Relaxed surfaces of Ga2GeZnP4 (I-4)

Miller indices refer to the conventional cell with roughly a = 5.4 Å, c = 10.9 Å. A slab's termination, or an adsorbate's site, needn't be the most stable one. Unless it was free, the lattice is the bulk crystal's, which may come from another functional.

A (110) slab (12 Ga, 6 Ge, 24 P and 6 Zn atoms), relaxed in r2SCAN:
48
Lattice="7.6833 0 0 0 10.8756 0 0 0 25.4707" pbc="T T F"
P 1.904 1.413 6.662
P 5.818 1.435 6.817
Ge 0.066 0.374 7.396
Ga 3.822 0.393 7.444
P 3.832 4.131 8.596
P 0.009 4.114 8.732
Zn 1.939 2.781 8.809
Ga 5.735 2.855 8.85
P 7.671 9.468 8.869
P 3.853 9.481 8.96
Ga 1.905 8.308 9.319
Zn 5.771 8.256 9.292
Ga 3.844 5.186 10.633
P 1.94 1.305 10.738
Ge 7.68 5.242 10.702
P 5.752 1.338 10.76
P 1.915 6.62 10.836
P 5.77 6.614 10.856
Ge 3.863 10.853 10.948
Ga 7.67 10.851 10.929
Ga 1.918 2.6 12.705
Zn 5.76 2.622 12.727
P 0.003 3.967 12.692
P 3.834 3.965 12.701
Zn 1.924 8.059 12.744
Ga 5.765 8.037 12.766
P 3.849 9.403 12.77
P 7.68 9.405 12.778
Ga 0.013 5.413 14.542
Ge 3.821 5.415 14.523
P 1.913 1.176 14.615
P 5.769 1.182 14.634
P 5.743 6.743 14.733
P 1.932 6.776 14.711
Ga 3.839 10.624 14.838
Ge 0.003 10.68 14.769
Zn 1.912 2.819 16.178
Ga 5.778 2.87 16.152
P 3.831 4.043 16.511
P 0.012 4.03 16.602
Ga 1.948 8.293 16.621
Zn 5.744 8.219 16.662
P 7.674 9.552 16.739
P 3.852 9.569 16.875
Ga 3.861 5.831 18.027
Ge 7.617 5.812 18.075
P 1.865 6.873 18.654
P 5.779 6.851 18.808
